Relaxed point defects in ZnTiN2 (Pm)

Each is one defect in a periodic cell, named by the atoms that it adds and removes. Nearby atoms may have rearranged, and its site needn't be the most stable one. Unless it was free, the lattice is the bulk crystal's, which may come from another functional.

One interstitial N atom (N49Ti24Zn24, charge -3), loosely relaxed in r2SCAN+rVV10:
97
Lattice="11.2973 0 -0.0086 5.6487 9.7934 -0.0043 5.6227 0 10.3676" pbc="T T T"
Ti 11.742 3.264 0.002
Ti 11.742 6.526 0.002
Ti 14.597 8.137 0.047
Zn 6.129 0.018 0.081
Ti 3.297 1.653 0.052
Zn 6.129 9.772 0.081
N 8.911 1.745 1.833
N 6.183 3.288 1.842
N 6.186 6.498 1.846
N 8.913 8.04 1.834
N 3.233 1.787 1.922
N 11.819 3.288 1.88
N 14.574 4.893 1.902
N 11.822 6.497 1.88
N 14.53 8.001 1.918
N 6.104 0.011 2.02
N 8.83 4.894 1.969
N 17.403 9.776 2.011
Ti 7.967 3.253 2.486
Zn 5.161 4.893 2.546
Ti 7.969 6.533 2.491
Zn 2.304 0.045 2.58
Zn 5.15 1.579 2.577
Zn 10.851 1.577 2.574
Zn 10.768 4.892 2.618
Zn 10.852 8.208 2.573
Zn 16.448 8.208 2.568
Zn 13.6 9.744 2.572
Ti 13.581 3.41 2.69
Ti 13.583 6.374 2.692
N 12.931 4.892 3.99
N 7.87 3.226 4.456
N 7.87 6.565 4.461
N 8.16 0.163 4.596
N 5.179 1.683 4.61
N 10.794 1.778 4.589
N 13.626 2.7 4.586
N 10.603 4.896 4.64
N 16.459 4.894 4.578
N 13.635 7.081 4.594
N 10.802 8.011 4.589
N 16.481 8.107 4.602
N 8.162 9.625 4.595
Ti 8.986 1.742 5.15
Ti 6.045 3.254 5.146
Ti 11.811 3.376 5.054
Ti 11.812 6.411 5.056
Ti 17.343 6.535 5.139
Ti 8.992 8.048 5.149
Zn 11.832 0.047 5.214
Zn 8.775 4.895 5.218
Zn 14.543 4.897 5.157
Zn 11.831 9.744 5.216
Ti 14.682 1.407 5.276
Ti 14.686 8.385 5.275
N 11.856 3.315 7.007
N 11.859 6.475 7.01
N 8.917 1.772 7.076
N 6.172 3.279 7.063
N 17.471 6.512 7.058
N 8.92 8.018 7.076
N 11.769 0.026 7.172
N 14.585 1.667 7.199
N 14.536 4.896 7.176
N 14.585 8.123 7.198
N 11.768 9.766 7.174
N 8.833 4.896 7.251
Ti 13.636 3.238 7.647
Zn 10.861 1.618 7.726
Ti 7.955 3.255 7.729
Zn 10.814 4.896 7.686
Ti 19.254 6.536 7.723
Ti 13.638 6.552 7.65
Zn 10.862 8.173 7.728
Zn 7.945 0.052 7.788
Zn 5.227 1.553 7.781
Zn 16.463 4.895 7.751
Zn 16.524 8.24 7.772
Zn 19.243 9.739 7.779
N 13.562 3.198 9.636
N 13.562 6.592 9.641
N 7.905 3.193 9.685
N 10.849 4.894 9.737
N 19.203 6.598 9.68
N 8.097 0.025 9.825
N 10.743 1.737 9.786
N 16.417 1.711 9.806
N 16.491 4.894 9.785
N 10.745 8.053 9.788
N 16.42 8.08 9.806
N 19.395 9.762 9.816
Ti 14.575 1.618 10.302
Ti 11.716 3.27 10.306
Zn 8.914 4.894 10.311
Zn 14.549 4.894 10.314
Ti 11.715 6.519 10.308
Ti 14.578 8.172 10.302

One interstitial N atom (N49Ti24Zn24, charge +2, atomic moments summing to 0.7 μB), loosely relaxed in r2SCAN+rVV10:
97
Lattice="11.2973 0 -0.0086 5.6487 9.7934 -0.0043 5.6227 0 10.3676" pbc="T T T"
Ti 8.976 1.621 0.005
Ti 6.103 3.271 -0.004
Zn 3.29 4.924 0.009
Zn 8.939 4.916 0.009
Ti 11.726 6.543 -0.007
Ti 8.956 8.188 0.004
Zn 6.135 0.015 0.086
N 17.266 9.374 1.567
N 8.928 1.727 1.928
N 3.36 1.824 1.894
N 6.221 3.303 1.91
N 11.876 3.337 1.888
N 6.207 6.479 1.894
N 11.827 6.517 1.905
N 8.929 8.074 1.928
N 14.504 8.077 1.897
N 6.097 0.012 2.029
N 8.89 4.909 2.046
N 14.539 4.93 2.04
N 12.061 0.426 2.269
Ti 8.002 6.537 2.548
Ti 13.607 6.536 2.546
Zn 7.922 0.018 2.626
Zn 2.791 0.073 2.648
Zn 5.287 1.624 2.639
Ti 7.998 3.278 2.556
Ti 13.672 3.3 2.554
Zn 5.179 4.868 2.604
Zn 10.825 4.931 2.603
Zn 16.31 7.868 2.625
Zn 10.898 8.209 2.629
Zn 10.73 1.919 2.7
N 7.942 3.22 4.528
N 13.596 3.221 4.523
N 7.935 6.606 4.514
N 13.59 6.617 4.518
N 13.785 0.031 4.612
N 10.868 4.913 4.638
N 16.517 4.924 4.631
N 16.435 8.112 4.578
N 8.094 0.02 4.672
N 5.144 1.726 4.685
N 10.777 1.754 4.669
N 10.781 8.104 4.679
Ti 8.942 1.649 5.201
Ti 14.606 1.658 5.197
Ti 6.09 3.295 5.192
Ti 11.749 3.3 5.211
Zn 8.931 4.92 5.2
Zn 14.582 4.921 5.198
Ti 11.742 6.54 5.184
Ti 17.386 6.554 5.179
Ti 8.941 8.18 5.181
Ti 14.599 8.19 5.173
Zn 11.784 0.024 5.266
Zn 6.124 0.018 5.386
N 8.915 1.773 7.096
N 14.541 1.751 7.095
N 6.199 3.322 7.097
N 11.855 3.313 7.109
N 11.855 6.49 7.083
N 17.478 6.521 7.077
N 8.862 8.082 7.074
N 14.575 8.062 7.069
N 11.741 0.016 7.195
N 8.873 4.924 7.232
N 14.527 4.909 7.232
N 6.109 0.001 7.4
Zn 8.054 0.019 7.695
Zn 5.159 1.674 7.711
Ti 7.991 3.294 7.745
Ti 13.646 6.543 7.725
Ti 19.263 6.548 7.725
Zn 10.78 8.125 7.659
Zn 13.567 0.028 7.776
Zn 10.857 1.603 7.772
Ti 13.64 3.282 7.759
Zn 10.81 4.902 7.786
Zn 16.464 4.923 7.78
Zn 16.499 8.233 7.782
Zn 11.754 9.75 9.622
N 7.929 3.218 9.716
N 13.587 3.2 9.731
N 13.573 6.616 9.702
N 19.197 6.608 9.698
N 10.7 7.999 9.735
N 8.139 0.024 9.798
N 13.755 0.015 9.806
N 10.775 1.734 9.802
N 16.416 1.727 9.82
N 10.851 4.895 9.82
N 16.495 4.905 9.815
N 16.393 8.085 9.813
Ti 17.37 3.281 10.347
Ti 11.715 6.524 10.338
Ti 20.208 8.175 10.344
Ti 8.962 1.652 10.352

One interstitial N atom (N49Ti24Zn24, charge -2, atomic moments summing to 0.8 μB), loosely relaxed in r2SCAN+rVV10:
97
Lattice="11.2973 0 -0.0086 5.6487 9.7934 -0.0043 5.6227 0 10.3676" pbc="T T T"
Ti 3.296 1.649 0.046
Ti 14.595 8.139 0.041
Zn 6.126 0.015 0.078
Zn 6.126 9.774 0.078
N 8.909 1.738 1.848
N 11.805 3.268 1.842
N 11.808 6.518 1.842
N 8.91 8.048 1.847
N 3.225 1.791 1.929
N 6.182 3.29 1.855
N 6.185 6.496 1.857
N 14.522 7.997 1.925
N 6.1 0.016 2.018
N 8.848 4.894 1.989
N 14.549 4.894 1.951
N 17.398 9.771 2.009
Ti 7.97 3.252 2.492
Ti 7.972 6.536 2.496
Zn 2.299 0.032 2.572
Zn 5.153 1.583 2.58
Zn 10.849 1.574 2.566
Ti 13.565 3.369 2.644
Zn 5.162 4.893 2.563
Zn 10.787 4.894 2.599
Ti 13.566 6.416 2.65
Zn 10.851 8.211 2.564
Zn 16.45 8.202 2.571
Zn 13.596 9.759 2.565
N 12.678 4.895 3.918
N 7.884 3.202 4.464
N 7.884 6.59 4.469
N 8.168 0.1 4.595
N 5.188 1.677 4.618
N 10.817 1.783 4.586
N 13.726 2.909 4.607
N 16.477 4.894 4.59
N 13.73 6.875 4.617
N 10.823 8.007 4.587
N 16.488 8.111 4.609
N 8.169 9.689 4.593
N 10.583 4.897 4.674
Ti 8.993 1.703 5.139
Ti 11.799 3.374 5.088
Zn 14.524 4.893 5.137
Ti 11.799 6.416 5.092
Ti 17.353 6.536 5.148
Ti 8.999 8.088 5.139
Zn 11.835 0.047 5.225
Ti 6.058 3.253 5.155
Zn 8.739 4.896 5.212
Zn 11.835 9.742 5.227
Ti 14.693 1.463 5.261
Ti 14.696 8.327 5.261
N 11.855 3.317 7.028
N 11.857 6.475 7.033
N 8.925 1.758 7.057
N 6.183 3.278 7.068
N 17.483 6.512 7.062
N 8.926 8.031 7.056
N 11.777 0.03 7.178
N 14.59 1.681 7.174
N 8.838 4.896 7.241
N 14.531 4.895 7.182
N 14.591 8.11 7.175
N 11.775 9.762 7.18
Zn 10.86 1.614 7.737
Ti 7.97 3.248 7.72
Ti 13.64 3.246 7.663
Zn 10.807 4.895 7.711
Zn 16.462 4.894 7.736
Ti 7.972 6.542 7.724
Ti 13.643 6.545 7.665
Zn 10.859 8.177 7.738
Zn 7.955 0.04 7.781
Zn 5.229 1.549 7.777
Zn 16.528 8.244 7.767
Zn 19.254 9.753 7.772
N 13.562 3.196 9.65
N 7.914 3.193 9.68
N 13.563 6.594 9.653
N 19.213 6.596 9.676
N 8.097 0.026 9.82
N 10.737 1.736 9.792
N 16.408 1.702 9.795
N 10.839 4.893 9.758
N 16.483 4.894 9.769
N 10.739 8.052 9.795
N 16.411 8.087 9.795
N 19.395 9.761 9.812
Ti 14.573 1.614 10.312
Ti 11.714 3.269 10.317
Ti 17.358 3.261 10.334
Zn 8.907 4.893 10.329
Zn 14.551 4.893 10.327
Ti 11.713 6.518 10.318
Ti 17.357 6.528 10.333
Ti 14.576 8.175 10.311

One interstitial Zn atom (N48Ti24Zn25, charge +2), loosely relaxed in r2SCAN+rVV10:
97
Lattice="11.2973 0 -0.0086 5.6487 9.7934 -0.0043 5.6227 0 10.3676" pbc="T T T"
Ti 8.922 1.634 0.001
Ti 11.725 3.258 -0.004
Zn 3.275 4.889 0.009
Zn 8.929 4.924 0.008
Ti 6.075 6.554 0.003
Ti 14.575 8.174 0.004
Zn 11.761 9.771 0.033
Zn 0.442 0.01 0.072
N 6.22 3.414 1.832
N 11.875 6.387 1.845
N 3.23 1.731 1.875
N 8.855 1.735 1.912
N 11.835 3.279 1.906
N 6.182 6.522 1.914
N 8.883 8.064 1.886
N 14.506 8.069 1.913
N 11.685 0.005 2.01
Zn 5.227 1.782 2.041
N 8.878 4.918 2.045
N 14.528 4.88 2.036
N 11.642 9.781 2.087
Zn 10.862 7.975 2.235
Zn 2.208 0.006 2.523
Ti 7.988 3.29 2.542
Ti 13.616 3.26 2.548
Ti 13.645 6.51 2.543
Zn 7.903 0.009 2.596
Zn 10.802 1.591 2.588
Zn 5.155 4.939 2.617
Zn 10.804 4.853 2.614
Ti 7.964 6.537 2.555
Zn 16.452 8.214 2.583
Zn 4.705 0.055 3.659
N 7.916 3.203 4.517
N 13.567 3.217 4.531
N 7.917 6.595 4.535
N 13.566 6.606 4.516
N 2.598 0.011 4.567
N 8.141 0.011 4.62
N 10.769 1.743 4.629
N 10.848 4.915 4.642
N 16.494 4.896 4.635
N 10.747 8.108 4.622
N 16.422 8.075 4.625
N 5.091 1.705 4.698
Ti 8.953 1.649 5.188
Ti 6.069 3.264 5.181
Ti 11.72 3.287 5.199
Zn 8.907 4.897 5.191
Zn 14.557 4.914 5.191
Ti 17.365 6.525 5.19
Ti 11.716 6.552 5.17
Ti 8.919 8.133 5.235
Ti 14.605 8.166 5.176
Zn 11.731 0.013 5.252
Ti 14.557 1.679 5.255
Zn 6.365 0.021 5.513
N 8.908 1.739 7.097
N 14.535 1.752 7.141
N 6.168 3.291 7.078
N 11.823 3.305 7.109
N 11.819 6.527 7.067
N 17.476 6.504 7.099
N 8.894 8.063 7.121
N 14.556 8.072 7.083
N 11.76 0.008 7.191
N 8.854 4.897 7.218
N 14.503 4.925 7.217
N 6.104 0.006 7.371
Ti 7.961 3.266 7.716
Ti 13.62 3.298 7.738
Ti 7.972 6.522 7.739
Ti 13.611 6.553 7.717
Zn 7.982 0.007 7.821
Zn 13.582 0.01 7.791
Zn 5.169 1.612 7.812
Zn 10.848 1.587 7.769
Zn 10.792 4.925 7.752
Zn 16.441 4.893 7.757
Zn 10.815 8.199 7.808
Zn 16.494 8.22 7.758
N 7.894 3.21 9.686
N 13.578 3.231 9.698
N 13.545 6.605 9.691
N 19.222 6.586 9.696
N 8.088 0.001 9.837
N 13.699 0.004 9.835
N 16.363 1.733 9.836
N 10.819 4.943 9.787
N 16.472 4.875 9.791
N 10.717 8.08 9.839
N 16.398 8.055 9.827
N 10.752 1.745 9.858
Ti 8.89 1.64 10.326
Ti 11.725 3.342 10.28
Ti 17.37 6.48 10.296
Ti 14.554 8.164 10.34

One interstitial Ti atom (N48Ti25Zn24, charge +4), loosely relaxed in r2SCAN+rVV10:
97
Lattice="11.2973 0 -0.0086 5.6487 9.7934 -0.0043 5.6227 0 10.3676" pbc="T T T"
Ti 8.969 1.633 0.038
Ti 6.065 3.181 0.031
Ti 11.693 3.351 -0.005
Zn 3.252 4.937 0.027
Zn 8.9 4.855 0.022
Ti 6.042 6.443 0.001
Ti 11.713 6.611 0.029
Ti 14.621 8.161 0.032
Zn 0.422 0 0.093
Ti 10.307 9.791 1.057
N 9.031 8.217 1.748
N 3.383 1.575 1.754
N 6.214 3.308 1.924
N 11.889 3.266 1.902
N 6.242 6.527 1.909
N 11.866 6.483 1.924
N 8.882 1.739 1.959
N 14.532 4.841 2.048
N 14.533 8.051 1.953
N 17.365 9.792 2.016
N 8.883 4.952 2.051
N 6.04 -0.001 2.151
Ti 13.683 3.176 2.485
Ti 8.036 6.616 2.492
Zn 2.209 0.002 2.646
Zn 10.828 1.576 2.629
Ti 8.013 3.304 2.58
Zn 5.188 4.934 2.595
Zn 10.837 4.859 2.592
Ti 13.664 6.489 2.582
Zn 16.477 8.215 2.625
Zn 13.637 9.792 2.596
Zn 5.253 1.804 2.785
Zn 10.903 7.988 2.781
N 13.598 3.159 4.444
N 7.95 6.636 4.451
N 13.751 -0.001 4.644
N 7.934 3.218 4.554
N 10.859 4.866 4.617
N 16.507 4.925 4.612
N 13.583 6.577 4.555
N 13.726 9.792 4.645
N 5.127 1.729 4.704
N 10.744 1.695 4.691
N 10.778 8.065 4.7
N 16.395 8.099 4.689
Ti 11.745 3.249 5.146
Ti 17.392 6.543 5.142
Ti 8.907 1.625 5.212
Ti 14.589 1.63 5.195
Ti 6.077 3.31 5.201
Zn 8.929 4.934 5.173
Zn 14.577 4.859 5.168
Ti 11.724 6.483 5.198
Ti 8.943 8.164 5.2
Ti 14.558 8.17 5.211
Zn 6.099 0.001 5.338
Zn 11.78 0 5.302
N 14.564 1.772 7.084
N 6.135 3.332 7.09
N 11.83 3.283 7.067
N 11.785 6.461 7.087
N 17.482 6.511 7.063
N 8.914 8.021 7.088
N 8.855 1.747 7.154
N 8.855 4.934 7.207
N 14.505 4.861 7.202
N 14.504 8.046 7.155
N 6.032 0 7.272
N 11.811 0 7.338
Zn 13.801 0.001 7.599
Zn 10.792 1.638 7.578
Zn 16.443 8.156 7.572
Zn 7.88 0.002 7.74
Ti 7.926 3.332 7.683
Ti 13.609 3.257 7.749
Ti 13.575 6.458 7.683
Ti 19.259 6.536 7.749
Zn 5.189 1.62 7.814
Zn 10.779 4.86 7.788
Zn 16.429 4.934 7.783
Zn 10.837 8.173 7.807
Zn 11.956 0 9.363
N 13.526 3.164 9.734
N 7.836 3.326 9.653
N 13.485 6.468 9.653
N 19.174 6.629 9.734
N 8.088 0 9.806
N 13.879 0 9.759
N 16.401 1.784 9.84
N 10.806 4.784 9.838
N 16.453 5.011 9.833
N 10.754 8.01 9.843
N 10.696 1.535 9.925
N 16.351 8.261 9.924
Ti 8.786 1.724 10.137
Ti 14.439 8.071 10.127

One interstitial Ti atom (N48Ti25Zn24, charge +3, atomic moments summing to 0.8 μB), loosely relaxed in r2SCAN+rVV10:
97
Lattice="11.2973 0 -0.0086 5.6487 9.7934 -0.0043 5.6227 0 10.3676" pbc="T T T"
Ti 8.968 1.632 0.032
Ti 6.056 3.19 0.032
Ti 11.693 3.345 -0.005
Zn 3.248 4.936 0.026
Zn 8.897 4.858 0.021
Ti 6.044 6.448 0
Ti 11.704 6.602 0.028
Ti 14.62 8.162 0.028
Zn 0.439 0 0.089
Ti 10.303 9.791 1.025
N 3.374 1.606 1.781
N 9.021 8.194 1.78
N 6.211 3.308 1.93
N 11.884 3.263 1.901
N 6.238 6.53 1.908
N 11.861 6.483 1.927
N 14.54 8.054 1.948
N 11.729 0.001 2.02
N 8.888 1.735 1.953
N 14.535 4.859 2.049
N 8.885 4.935 2.053
N 11.703 9.792 2.133
Ti 13.683 3.184 2.486
Ti 8.038 6.609 2.491
Zn 2.229 0.004 2.643
Zn 10.832 1.572 2.626
Ti 8.011 3.295 2.576
Zn 5.188 4.937 2.592
Zn 10.836 4.857 2.589
Ti 13.66 6.497 2.577
Zn 16.483 8.22 2.62
Zn 13.629 9.792 2.586
Zn 5.255 1.78 2.776
Zn 10.905 8.01 2.772
N 13.597 3.163 4.454
N 7.949 6.633 4.462
N 7.937 3.216 4.551
N 10.859 4.866 4.618
N 16.507 4.925 4.612
N 13.585 6.578 4.552
N 13.734 9.792 4.639
N 13.747 0.001 4.65
N 5.129 1.729 4.702
N 10.749 1.693 4.689
N 10.78 8.064 4.698
N 16.401 8.101 4.684
Ti 11.744 3.249 5.149
Ti 17.392 6.544 5.143
Ti 8.911 1.624 5.21
Ti 14.589 1.631 5.192
Ti 6.078 3.308 5.196
Zn 8.927 4.933 5.174
Zn 14.576 4.86 5.169
Ti 11.726 6.485 5.193
Ti 8.943 8.164 5.195
Ti 14.563 8.17 5.206
Zn 6.109 0 5.331
Zn 11.782 0 5.316
N 8.855 1.746 7.144
N 14.562 1.771 7.082
N 6.134 3.331 7.085
N 11.825 3.283 7.068
N 11.784 6.462 7.083
N 17.478 6.509 7.062
N 8.913 8.021 7.086
N 14.505 8.046 7.141
N 8.852 4.933 7.207
N 14.501 4.861 7.203
N 6.038 0 7.261
N 11.804 -0.001 7.352
Zn 13.792 0 7.601
Zn 10.788 1.638 7.612
Zn 16.438 8.153 7.601
Ti 7.924 3.327 7.685
Ti 13.605 3.256 7.749
Ti 13.574 6.465 7.684
Ti 19.256 6.537 7.748
Zn 7.883 0.001 7.76
Zn 5.19 1.616 7.811
Zn 10.777 4.863 7.788
Zn 16.427 4.931 7.782
Zn 10.838 8.177 7.806
Zn 17.6 9.791 9.395
N 7.829 3.332 9.648
N 13.477 6.462 9.648
N 13.883 0 9.75
N 13.525 3.16 9.727
N 19.174 6.634 9.727
N 8.085 0 9.807
N 16.4 1.777 9.835
N 10.8 4.798 9.834
N 16.449 4.996 9.827
N 10.754 8.018 9.839
N 10.699 1.568 9.905
N 16.35 8.224 9.9
Ti 8.793 1.73 10.172
Ti 14.444 8.064 10.166

N in place of one Zn atom (N49Ti24Zn23, charge +1), loosely relaxed in r2SCAN+rVV10:
96
Lattice="11.2973 0 -0.0086 5.6487 9.7934 -0.0043 5.6227 0 10.3676" pbc="T T T"
Ti 3.327 1.654 0.019
Ti 6.097 3.265 0.007
Zn 3.289 4.914 0.015
Zn 8.939 4.876 0.01
Ti 11.744 6.524 0.002
Ti 8.978 8.136 0.015
Zn 11.775 9.791 0.082
N 8.908 1.678 1.904
N 3.357 1.945 1.868
N 6.197 3.278 1.916
N 11.856 3.283 1.889
N 6.208 6.507 1.893
N 11.848 6.512 1.913
N 9.006 7.846 1.865
N 14.556 8.112 1.9
N 8.89 4.812 2.044
N 14.54 4.98 2.04
N 11.744 9.792 2.021
N 17.474 9.792 2.181
N 1.653 0 2.265
Ti 13.67 3.326 2.543
Zn 7.904 0 2.634
Zn 5.159 1.54 2.636
Ti 7.968 3.218 2.551
Zn 5.18 4.868 2.588
Zn 10.827 4.922 2.584
Ti 8.022 6.464 2.552
Ti 13.618 6.571 2.552
Zn 16.344 7.891 2.648
Zn 10.809 8.25 2.631
Zn 10.695 1.899 2.654
N 7.948 3.177 4.528
N 13.593 3.216 4.522
N 7.944 6.574 4.531
N 13.596 6.613 4.529
N 10.791 1.698 4.607
N 10.875 4.888 4.625
N 16.525 4.9 4.621
N 16.442 8.092 4.601
N 5.144 1.693 4.686
N 10.795 8.096 4.68
N 13.745 9.791 4.673
N 19.404 9.791 4.716
Ti 8.957 1.615 5.196
Ti 14.582 1.609 5.16
Ti 6.09 3.26 5.18
Ti 11.755 3.265 5.183
Zn 8.939 4.884 5.193
Zn 14.588 4.903 5.188
Ti 11.737 6.528 5.176
Ti 17.401 6.524 5.178
Ti 8.935 8.182 5.163
Ti 14.608 8.175 5.19
Zn 17.445 9.791 5.306
Zn 11.772 9.789 5.385
N 8.932 1.747 7.089
N 14.539 1.736 7.09
N 6.195 3.307 7.087
N 11.836 3.292 7.08
N 11.845 6.483 7.084
N 17.487 6.497 7.077
N 14.58 8.041 7.084
N 8.89 8.053 7.093
N 8.88 4.9 7.227
N 14.529 4.891 7.222
N 17.382 9.79 7.232
N 11.781 9.791 7.403
Zn 5.15 1.663 7.69
Ti 7.992 3.273 7.723
Ti 13.628 3.257 7.725
Ti 7.981 6.531 7.734
Ti 13.641 6.517 7.723
Zn 10.797 8.126 7.684
Zn 13.732 9.792 7.72
Zn 19.233 9.792 7.748
Zn 10.863 1.592 7.796
Zn 10.814 4.882 7.786
Zn 16.462 4.909 7.782
Zn 16.511 8.194 7.791
Zn 11.791 9.788 9.592
N 7.924 3.217 9.687
N 13.571 3.183 9.702
N 13.572 6.575 9.687
N 19.219 6.608 9.703
N 10.771 1.732 9.815
N 16.406 1.715 9.82
N 10.849 4.902 9.823
N 16.499 4.886 9.819
N 10.758 8.073 9.823
N 16.422 8.058 9.81
N 13.788 9.791 9.846
N 19.4 9.792 9.797
Ti 14.578 1.61 10.35
Ti 17.38 3.26 10.345
Ti 11.729 6.528 10.349
Ti 20.228 8.181 10.346

N in place of one Zn atom (N49Ti24Zn23, charge +3), loosely relaxed in r2SCAN+rVV10:
96
Lattice="11.2973 0 -0.0086 5.6487 9.7934 -0.0043 5.6227 0 10.3676" pbc="T T T"
Ti 3.32 1.633 0.06
Ti 8.968 8.154 0.057
Zn 11.789 9.788 0.077
N 8.922 1.673 1.902
N 3.309 1.885 1.931
N 6.217 3.278 1.898
N 11.865 3.281 1.881
N 6.214 6.511 1.889
N 11.865 6.513 1.898
N 8.963 7.905 1.926
N 14.573 8.123 1.901
N 8.907 4.811 2.025
N 14.558 4.981 2.021
N 11.76 9.791 2.02
N 17.833 9.792 2.36
Ti 7.985 3.225 2.548
Ti 13.675 3.344 2.527
Ti 8.025 6.45 2.528
Ti 13.634 6.567 2.537
Zn 7.92 0.002 2.629
Zn 5.181 1.559 2.572
Zn 10.728 1.862 2.611
Zn 5.194 4.866 2.571
Zn 10.84 4.925 2.566
Zn 16.377 7.931 2.609
Zn 10.831 8.231 2.572
N 18.612 9.79 3.202
N 7.96 9.79 4.235
N 7.935 3.19 4.53
N 13.615 3.237 4.528
N 7.966 6.553 4.53
N 13.584 6.602 4.521
N 10.774 1.699 4.587
N 10.88 4.88 4.62
N 16.529 4.913 4.616
N 16.425 8.09 4.586
N 5.119 1.707 4.65
N 10.766 8.08 4.65
N 13.726 9.791 4.677
Ti 14.61 1.689 5.08
Ti 8.957 8.1 5.09
Ti 8.926 1.625 5.185
Ti 6.088 3.281 5.176
Ti 11.743 3.264 5.176
Zn 8.954 4.857 5.208
Zn 14.602 4.936 5.203
Ti 11.741 6.509 5.175
Ti 17.397 6.528 5.178
Ti 14.575 8.163 5.183
Zn 11.401 -0.001 5.442
Zn 11.77 9.787 5.386
N 14.536 1.71 6.954
N 8.887 8.082 6.962
N 8.925 1.749 7.077
N 6.199 3.298 7.076
N 11.842 3.288 7.069
N 11.847 6.487 7.075
N 17.489 6.5 7.071
N 14.578 8.041 7.074
N 8.872 4.908 7.234
N 14.52 4.88 7.229
N 11.747 0 7.276
N 11.765 9.787 7.38
Zn 13.601 0.003 7.734
Zn 5.142 1.649 7.694
Ti 13.632 3.244 7.709
Ti 7.993 3.268 7.75
Ti 7.984 6.545 7.709
Ti 13.642 6.522 7.739
Zn 10.789 8.132 7.692
Zn 13.709 9.791 7.731
Zn 10.843 1.61 7.835
Zn 10.816 4.887 7.786
Zn 16.465 4.898 7.782
Zn 16.496 8.182 7.831
N 7.927 3.202 9.715
N 13.581 3.163 9.675
N 13.578 6.589 9.705
N 19.23 6.625 9.669
Zn 11.796 9.786 9.658
N 19.416 9.791 9.746
N 10.759 1.726 9.836
N 16.402 1.712 9.793
N 10.863 4.901 9.812
N 16.511 4.89 9.809
N 10.752 8.072 9.799
N 16.408 8.061 9.832
N 13.779 9.79 9.85
Ti 14.589 1.6 10.348
Ti 17.369 3.258 10.338
Ti 11.726 6.53 10.345
Ti 20.236 8.187 10.347
Ti 11.724 3.262 10.355
Zn 8.926 4.92 10.359
Zn 14.572 4.87 10.353
Ti 17.376 6.528 10.354

N in place of one Zn atom (N49Ti24Zn23, charge -1), loosely relaxed in r2SCAN+rVV10:
96
Lattice="11.2973 0 -0.0086 5.6487 9.7934 -0.0043 5.6227 0 10.3676" pbc="T T T"
Ti 8.84 1.625 0
Ti 6.013 3.212 0.022
Ti 11.729 6.518 0.004
Ti 3.188 1.605 0.111
Ti 8.933 8.152 0.063
Zn 11.733 9.772 0.076
N 1.187 0.637 0.366
N 12.082 0.145 1.652
N 8.956 1.71 1.938
N 6.213 3.292 1.938
N 11.875 3.279 1.905
N 6.227 6.515 1.888
N 11.887 6.496 1.922
N 14.623 8.09 1.89
N 3.323 1.789 2.007
N 8.907 4.858 2.032
N 14.548 4.936 2.025
N 8.966 7.997 1.95
N 11.77 9.784 2.029
Zn 16.629 8.325 2.263
Zn 10.928 1.559 2.491
Ti 8.015 3.234 2.549
Ti 8.01 6.482 2.542
Ti 13.684 6.568 2.542
Zn 5.254 1.586 2.624
Ti 13.654 3.312 2.561
Zn 5.189 4.923 2.585
Zn 10.853 4.877 2.577
Zn 10.906 8.185 2.613
Zn 8.128 9.78 2.647
Zn 13.617 9.786 2.568
N 10.796 1.687 4.544
N 7.959 3.179 4.526
N 13.597 3.234 4.528
N 7.951 6.568 4.515
N 13.618 6.62 4.522
N 16.454 8.115 4.474
N 10.884 4.885 4.629
N 16.519 4.917 4.616
N 10.786 8.047 4.646
N 13.766 9.783 4.615
N 19.418 9.773 4.613
N 5.135 1.727 4.656
Ti 17.382 6.563 5.12
Ti 8.969 1.599 5.162
Ti 14.594 1.632 5.154
Ti 11.74 3.24 5.159
Ti 6.099 3.276 5.176
Zn 8.946 4.877 5.192
Zn 14.595 4.92 5.218
Ti 11.762 6.516 5.189
Ti 8.958 8.142 5.183
Ti 14.645 8.191 5.154
Zn 11.777 9.782 5.27
Zn 17.416 9.78 5.258
N 14.507 1.727 7.033
N 17.464 6.505 7.034
N 8.89 1.681 7.074
N 6.192 3.294 7.068
N 11.817 3.27 7.061
N 11.851 6.487 7.094
N 8.891 8.036 7.075
N 14.546 8.098 7.078
N 8.867 4.886 7.216
N 14.521 4.895 7.245
N 11.712 9.786 7.202
N 17.38 9.789 7.189
Ti 7.984 3.235 7.713
Ti 13.608 3.25 7.729
Ti 7.956 6.516 7.713
Ti 13.644 6.547 7.738
Zn 5.152 1.554 7.78
Zn 10.811 1.558 7.808
Zn 10.81 4.882 7.78
Zn 16.474 4.886 7.804
Zn 10.83 8.223 7.829
Zn 16.479 8.207 7.775
Zn 13.513 9.785 7.827
Zn 19.22 9.785 7.751
N 16.07 2.025 9.635
N 7.924 3.191 9.661
N 13.448 3.21 9.691
N 13.584 6.571 9.7
N 19.174 6.576 9.677
N 10.649 1.675 9.839
N 10.813 4.84 9.815
N 16.536 4.882 9.844
N 10.65 7.881 9.776
N 16.359 8.057 9.804
N 19.349 9.765 9.766
N 13.46 9.713 10.037
Ti 17.361 3.145 10.339
Zn 14.573 4.844 10.342
Zn 8.877 4.89 10.348
Ti 11.711 6.479 10.327
Ti 20.202 8.155 10.331
